Relaxed surfaces of HfTa2 (C2/m)

Miller indices refer to the conventional cell with roughly a = 4.8 Å, b = 3.3 Å, c = 14.5 Å, beta = 91.0°. A slab's termination, or an adsorbate's site, needn't be the most stable one. Unless it was free, the lattice is the bulk crystal's, which may come from another functional.

A (001) slab (2 Hf and 4 Ta atoms), relaxed in r2SCAN:
6
Lattice="2.9595 0 0 1.0522 2.7662 0 0 0 26.5432" pbc="T T F"
Hf 1.239 0.855 7.623
Ta 2.817 1.943 9.882
Ta 0.883 0.609 12.148
Ta 2.921 2.014 14.396
Ta 0.987 0.68 16.661
Hf 2.564 1.768 18.92

A (11-3) slab (10 Hf and 20 Ta atoms), relaxed in r2SCAN:
30
Lattice="2.9595 0 0 -0.0109 16.351 0 0 0 24.8427" pbc="T T F"
Hf 1.548 14.586 7.443
Hf 1.045 1.57 7.566
Ta 0.373 4.483 7.824
Ta 0.05 12.074 7.817
Ta 2.174 6.969 7.916
Ta 1.158 9.547 7.905
Hf 2.74 16.238 9.621
Hf 2.254 2.897 9.922
Ta 1.231 5.642 10.137
Ta 2.079 10.891 10.141
Ta 0.979 13.545 10.065
Ta 0.181 8.255 10.188
Hf 0.801 1.233 12.276
Ta 2.08 14.967 12.312
Ta 0.097 12.295 12.379
Ta 2.118 6.903 12.53
Ta 1.142 9.575 12.463
Hf 0.448 4.285 12.567
Ta 2.119 10.978 14.702
Ta 1.058 13.614 14.655
Ta 0.008 16.228 14.706
Ta 0.259 8.325 14.778
Hf 1.955 2.621 14.92
Hf 1.458 5.632 15.221
Ta 0.081 12.323 16.938
Ta 2.024 14.901 16.927
Ta 0.876 1.035 17.019
Ta 1.188 9.796 17.026
Hf 0.205 3.949 17.276
Hf 2.649 7.283 17.4

A (113) slab (10 Hf and 20 Ta atoms), relaxed in r2SCAN:
30
Lattice="2.9595 0 0 -0.405 16.496 0 0 0 24.9119" pbc="T T F"
Hf 2.287 9.99 7.43
Hf 0.759 13.012 7.671
Ta 2.129 6.989 7.871
Ta 1.713 15.846 7.916
Ta 0.16 1.894 7.976
Ta 1.071 4.499 8.006
Hf 0.805 8.742 9.763
Hf 2.132 11.595 9.917
Ta -0.199 14.405 10.017
Ta 1.146 0.541 10.187
Ta 0.098 5.872 10.213
Ta 2.095 3.202 10.256
Ta 0.78 12.945 12.33
Hf 1.723 7.335 12.408
Ta 1.752 15.591 12.404
Ta 0.134 1.829 12.508
Hf 0.163 10.085 12.504
Ta 1.105 4.475 12.582
Ta 1.145 0.383 14.725
Ta 1.788 11.548 14.698
Ta -0.209 14.218 14.656
Ta 2.085 3.015 14.894
Hf 2.713 5.825 14.995
Hf 1.08 8.678 15.149
Ta 0.815 12.921 16.906
Ta 1.725 15.526 16.936
Ta 0.173 1.574 16.995
Ta -0.243 10.431 17.041
Hf 1.126 4.408 17.241
Hf 2.558 7.43 17.481

A (201) slab (10 Hf and 20 Ta atoms), relaxed in r2SCAN:
30
Lattice="3.36 0 0 1.68 14.425 0 0 0 25.9777" pbc="T T F"
Hf 3.36 1.136 7.289
Ta 1.68 3.342 7.951
Ta 3.36 5.526 8.337
Hf 1.68 12.43 8.569
Ta 1.68 7.731 8.679
Ta 3.36 9.923 9.037
Hf 1.68 0.412 9.614
Ta 3.36 2.831 10.106
Ta 1.68 5.096 10.545
Ta 3.36 7.403 10.912
Hf 3.36 12.072 11.115
Ta 1.68 9.652 11.258
Hf 1.68 14.407 12.217
Ta 1.68 2.409 12.39
Ta 3.36 4.689 12.798
Ta 1.68 7.011 13.18
Ta 3.36 9.291 13.588
Hf 1.68 11.718 13.761
Ta 3.36 2.048 14.719
Hf 3.36 14.052 14.863
Ta 1.68 4.297 15.066
Ta 3.36 6.604 15.432
Ta 1.68 8.869 15.872
Hf 3.36 11.287 16.363
Ta 1.68 1.777 16.941
Ta 3.36 3.968 17.298
Hf 1.68 13.695 17.408
Ta 1.68 6.173 17.64
Ta 3.36 8.358 18.027
Hf 1.68 10.564 18.689

A (100) slab (10 Hf and 20 Ta atoms), relaxed in r2SCAN:
30
Lattice="3.36 0 0 0 14.1744 0 0 0 25.3013" pbc="T T F"
Hf 0 12.437 7.184
Hf 1.68 1.075 7.802
Ta 1.68 10.207 8
Ta 1.68 5.734 8.114
Ta 0 7.968 8.053
Ta 0 3.5 8.169
Hf 1.68 12.757 9.676
Ta 0 10.369 10.235
Hf 0 1.092 10.312
Ta 1.68 8.079 10.306
Ta 1.68 3.493 10.365
Ta 0 5.76 10.374
Hf 0 12.778 12.323
Ta 0 8.101 12.613
Ta 1.68 10.388 12.598
Ta 0 3.482 12.703
Ta 1.68 5.769 12.688
Hf 1.68 1.092 12.979
Ta 1.68 8.111 14.927
Ta 0 10.377 14.936
Ta 0 5.792 14.996
Hf 1.68 12.778 14.989
Ta 1.68 3.501 15.067
Hf 0 1.113 15.625
Ta 1.68 10.37 17.132
Ta 1.68 5.902 17.248
Ta 0 8.137 17.187
Ta 0 3.663 17.301
Hf 0 12.796 17.499
Hf 1.68 1.434 18.117

A (010) slab (14 Hf and 28 Ta atoms), relaxed in r2SCAN:
42
Lattice="4.873 0 0 -0.2526 14.1721 0 0 0 25.0801" pbc="T T F"
Hf 1.241 1.461 7.241
Hf 3.379 12.711 7.241
Ta 3.557 3.694 7.811
Ta 1.11 5.897 7.84
Ta 3.511 8.276 7.84
Ta 1.063 10.479 7.811
Hf 3.719 1.077 8.897
Hf 0.901 13.095 8.897
Ta 1.123 3.602 9.182
Ta 3.498 10.57 9.182
Ta 3.54 5.958 9.27
Ta 1.081 8.214 9.27
Hf 1.357 1.172 10.797
Ta 3.547 3.64 10.811
Ta 1.074 10.532 10.811
Hf 3.264 13 10.797
Ta 1.098 5.915 10.905
Ta 3.523 8.257 10.905
Hf 3.859 1.385 12.54
Ta 1.132 3.574 12.54
Ta 3.53 5.924 12.54
Ta 1.09 8.248 12.54
Ta 3.489 10.598 12.54
Hf 0.761 12.787 12.54
Ta 1.098 5.915 14.175
Ta 3.523 8.257 14.175
Hf 1.357 1.172 14.284
Ta 3.547 3.64 14.27
Ta 1.074 10.532 14.27
Hf 3.264 13 14.284
Ta 3.54 5.958 15.81
Ta 1.081 8.214 15.81
Ta 1.123 3.602 15.898
Ta 3.498 10.57 15.898
Hf 3.719 1.077 16.183
Hf 0.901 13.095 16.183
Ta 1.11 5.897 17.24
Ta 3.511 8.276 17.24
Ta 3.557 3.694 17.269
Ta 1.063 10.479 17.269
Hf 1.241 1.461 17.839
Hf 3.379 12.711 17.839

A (114) slab (16 Hf and 32 Ta atoms), relaxed in r2SCAN:
48
Lattice="2.9595 0 0 -1.4572 18.0686 0 0 0 31.5843" pbc="T T F"
Hf 0.821 0.756 7.418
Ta 2.074 3.17 7.974
Ta -0.033 5.755 8.356
Ta 0.894 8.328 8.588
Hf -0.816 13.89 8.734
Ta 1.823 10.863 8.762
Hf 0.644 16.788 9.359
Ta 0.006 1.482 10.035
Ta 1.002 4.113 10.382
Ta 1.911 6.771 10.7
Ta -0.194 9.456 10.912
Hf 0.662 12.344 10.9
Hf -0.878 15.132 11.448
Ta -0.399 17.888 12.043
Ta 2.005 2.44 12.471
Ta -0.039 5.125 12.834
Ta 0.963 7.76 13.101
Hf 1.195 10.63 13.322
Hf -0.413 13.435 13.834
Ta 0.71 16.206 14.128
Ta 0.067 0.795 14.549
Ta 0.984 3.456 14.946
Ta 1.95 6.065 15.26
Hf -0.371 8.922 15.517
Hf 1.007 11.772 16.068
Ta 1.646 14.629 16.324
Ta -0.348 17.238 16.638
Ta 2.026 1.83 17.035
Ta -0.074 4.488 17.456
Hf 1.049 7.259 17.751
Hf -0.558 10.064 18.263
Ta -0.327 12.934 18.483
Ta 0.676 15.569 18.75
Ta 0.088 0.185 19.114
Ta 1.035 2.806 19.541
Hf 1.514 5.562 20.136
Hf -0.026 8.35 20.685
Ta 0.83 11.238 20.673
Ta 1.684 13.923 20.885
Ta -0.365 16.581 21.202
Ta 2.088 1.144 21.549
Hf -0.007 3.906 22.225
Ta 1.773 9.831 22.822
Hf 1.452 6.804 22.85
Ta -0.258 12.366 22.997
Ta 0.669 14.939 23.228
Ta 1.521 17.524 23.61
Hf 1.273 1.869 24.166

A (203) slab (10 Hf and 20 Ta atoms), relaxed in r2SCAN:
30
Lattice="3.36 0 0 -1.68 15.8319 0 0 0 26.6822" pbc="T T F"
Ta 0 10.051 7.973
Hf 0 13.114 8.501
Ta 1.68 8.043 8.779
Hf 1.68 0.663 9.075
Ta 0 5.976 9.684
Ta 1.68 11.142 9.813
Hf 1.68 14.46 10.546
Ta 1.68 3.944 10.579
Ta 0 9.041 10.811
Hf 0 1.613 11.336
Ta 1.68 6.91 11.759
Ta 0 12.254 11.856
Ta 0 4.842 12.669
Ta 1.68 10.086 12.877
Hf 0 15.349 12.959
Hf 1.68 2.654 13.723
Ta 0 7.918 13.805
Ta 1.68 13.162 14.013
Ta 1.68 5.75 14.827
Ta 0 11.094 14.924
Hf 0 0.559 15.346
Ta 1.68 8.963 15.871
Hf 0 3.544 16.137
Ta 0 14.06 16.103
Ta 0 6.862 16.869
Ta 1.68 12.028 16.999
Hf 1.68 1.509 17.607
Ta 0 9.961 17.903
Hf 1.68 4.89 18.182
Ta 1.68 7.952 18.709

A (203) slab (16 Hf and 32 Ta atoms), relaxed in r2SCAN:
48
Lattice="3.36 0 0 -1.68 15.8319 0 0 0 33.2254" pbc="T T F"
Ta 0 10.015 7.996
Hf 0 13.046 8.386
Hf 1.68 0.507 8.876
Ta 1.68 8.056 8.889
Ta 0 6.02 9.824
Ta 1.68 11.145 9.818
Hf 1.68 14.384 10.428
Ta 1.68 4.006 10.688
Ta 0 9.104 10.913
Hf 0 1.55 11.107
Ta 1.68 7.005 11.886
Ta 0 12.266 11.879
Ta 0 4.945 12.814
Hf 0 15.322 12.798
Ta 1.68 10.173 12.971
Hf 1.68 2.629 13.474
Ta 0 8.058 13.963
Ta 1.68 13.205 14.036
Ta 1.68 5.995 14.965
Ta 0 11.167 15.035
Hf 0 0.569 15.132
Hf 0 3.722 15.774
Ta 1.68 9.08 16.075
Ta 0 14.204 16.148
Ta 0 7.058 17.077
Ta 1.68 12.182 17.15
Hf 1.68 1.708 17.452
Hf 1.68 4.861 18.093
Ta 0 10.095 18.19
Ta 1.68 15.267 18.261
Ta 1.68 8.057 19.19
Ta 0 13.204 19.263
Hf 0 2.801 19.751
Ta 1.68 11.089 20.254
Ta 1.68 0.485 20.411
Hf 0 5.94 20.427
Ta 0 8.996 21.347
Ta 1.68 14.257 21.339
Hf 1.68 3.88 22.118
Ta 0 12.158 22.312
Ta 0 1.424 22.538
Hf 1.68 6.878 22.797
Ta 1.68 10.117 23.407
Ta 0 15.242 23.401
Hf 0 4.923 24.35
Ta 1.68 13.206 24.336
Hf 0 8.216 24.839
Ta 0 11.247 25.23

A (10-1) slab (10 Hf and 20 Ta atoms), relaxed in r2SCAN:
30
Lattice="3.36 0 0 0 14.9063 0 0 0 26.3009" pbc="T T F"
Ta 0 10.165 7.793
Hf 1.68 0.913 8.217
Hf 0 13.187 8.342
Ta 1.68 8.137 8.473
Ta 0 6.01 9.166
Ta 1.68 11.066 9.741
Ta 1.68 3.939 9.801
Hf 0 1.653 10.592
Ta 0 8.921 10.595
Hf 1.68 14.022 10.705
Ta 1.68 6.73 11.348
Ta 0 4.579 12.029
Ta 0 11.903 11.998
Ta 1.68 9.697 12.785
Hf 1.68 2.433 13.096
Hf 0 14.739 13.205
Ta 0 7.475 13.516
Ta 1.68 5.269 14.303
Ta 1.68 12.593 14.272
Ta 0 10.442 14.953
Hf 0 3.15 15.596
Hf 1.68 0.613 15.709
Ta 1.68 8.251 15.706
Ta 0 13.233 16.5
Ta 0 6.106 16.56
Ta 1.68 11.162 17.135
Ta 0 9.035 17.828
Hf 1.68 3.985 17.959
Hf 0 1.352 18.084
Ta 1.68 7.007 18.508

A (102) slab (12 Hf and 24 Ta atoms), relaxed in r2SCAN:
36
Lattice="3.36 0 0 0 17.3442 0 0 0 26.9214" pbc="T T F"
Ta 0 0.677 7.907
Hf 0 14.873 8.139
Hf 0 11.605 8.252
Ta 1.68 5.815 8.621
Ta 1.68 2.588 8.979
Ta 0 7.724 9.606
Ta 1.68 16.751 9.593
Hf 1.68 13.323 10.056
Ta 0 4.552 10.298
Hf 1.68 10.167 10.268
Ta 0 1.336 10.883
Ta 0 15.411 11.486
Ta 1.68 6.474 11.551
Hf 0 11.885 12.233
Ta 1.68 3.245 12.253
Hf 0 8.729 12.502
Ta 1.68 17.32 12.826
Ta 1.68 14.074 13.347
Ta 0 5.164 13.575
Ta 0 1.918 14.095
Hf 1.68 10.509 14.42
Hf 1.68 7.353 14.688
Ta 0 15.993 14.668
Ta 1.68 3.827 15.435
Ta 0 12.764 15.37
Ta 1.68 0.558 16.039
Ta 1.68 14.686 16.624
Hf 0 9.071 16.653
Hf 0 5.915 16.866
Ta 0 2.487 17.328
Ta 1.68 11.514 17.315
Ta 0 16.65 17.943
Ta 0 13.423 18.301
Hf 1.68 7.633 18.67
Hf 1.68 4.365 18.782
Ta 1.68 1.217 19.014

A (203) slab (10 Hf and 20 Ta atoms), relaxed in r2SCAN:
30
Lattice="3.36 0 0 1.68 16.0635 0 0 0 26.8449" pbc="T T F"
Ta 3.36 1.305 8.066
Hf 1.68 14.255 8.631
Ta 1.68 3.318 8.89
Hf 1.68 10.897 9.166
Ta 3.36 5.397 9.838
Ta 1.68 0.195 9.883
Hf 3.36 12.886 10.681
Ta 1.68 7.438 10.772
Ta 3.36 2.297 10.898
Hf 3.36 9.859 11.4
Ta 1.68 4.431 11.875
Ta 1.68 15.126 11.903
Ta 3.36 6.493 12.829
Ta 1.68 1.218 12.948
Hf 1.68 11.91 13.077
Hf 1.68 8.747 13.768
Ta 3.36 3.375 13.897
Ta 3.36 14.163 14.016
Ta 1.68 5.531 14.942
Ta 3.36 0.162 14.97
Hf 3.36 10.797 15.445
Ta 1.68 2.296 15.947
Ta 1.68 13.219 16.073
Hf 3.36 7.771 16.164
Ta 3.36 4.398 16.962
Ta 3.36 15.26 17.007
Hf 1.68 9.76 17.679
Ta 3.36 1.276 17.955
Hf 1.68 6.402 18.213
Ta 1.68 3.288 18.779

A (203) slab (16 Hf and 32 Ta atoms), relaxed in r2SCAN:
48
Lattice="3.36 0 0 1.68 16.0635 0 0 0 33.2938" pbc="T T F"
Ta 3.36 1.337 8.097
Hf 1.68 14.333 8.523
Hf 1.68 11.076 8.944
Ta 1.68 3.298 8.995
Ta 1.68 0.195 9.902
Ta 3.36 5.328 9.96
Hf 3.36 12.959 10.556
Ta 1.68 7.343 10.81
Ta 3.36 2.234 11.005
Hf 3.36 9.891 11.129
Ta 1.68 15.118 11.93
Ta 1.68 4.319 12.013
Ta 3.36 6.388 12.932
Hf 1.68 11.906 12.889
Ta 1.68 1.132 13.054
Hf 1.68 8.756 13.5
Ta 3.36 14.105 14.007
Ta 3.36 3.241 14.075
Ta 3.36 0.063 15.078
Ta 1.68 5.3 15.097
Hf 3.36 10.778 15.2
Hf 3.36 7.618 15.793
Ta 1.68 2.163 16.142
Ta 1.68 13.044 16.087
Ta 3.36 4.171 17.207
Ta 3.36 15.053 17.152
Hf 1.68 9.598 17.501
Hf 1.68 6.438 18.094
Ta 3.36 1.09 18.216
Ta 3.36 11.916 18.197
Ta 1.68 13.975 19.219
Ta 1.68 3.111 19.286
Hf 3.36 8.46 19.794
Ta 1.68 0.02 20.24
Hf 3.36 5.31 20.405
Ta 1.68 10.828 20.362
Ta 3.36 12.897 21.281
Ta 3.36 2.097 21.364
Hf 1.68 7.325 22.165
Ta 1.68 14.982 22.289
Ta 3.36 9.873 22.484
Hf 1.68 4.256 22.738
Ta 1.68 11.887 23.334
Ta 1.68 0.957 23.392
Ta 3.36 13.918 24.298
Hf 3.36 6.14 24.35
Hf 3.36 2.883 24.77
Ta 1.68 15.879 25.197
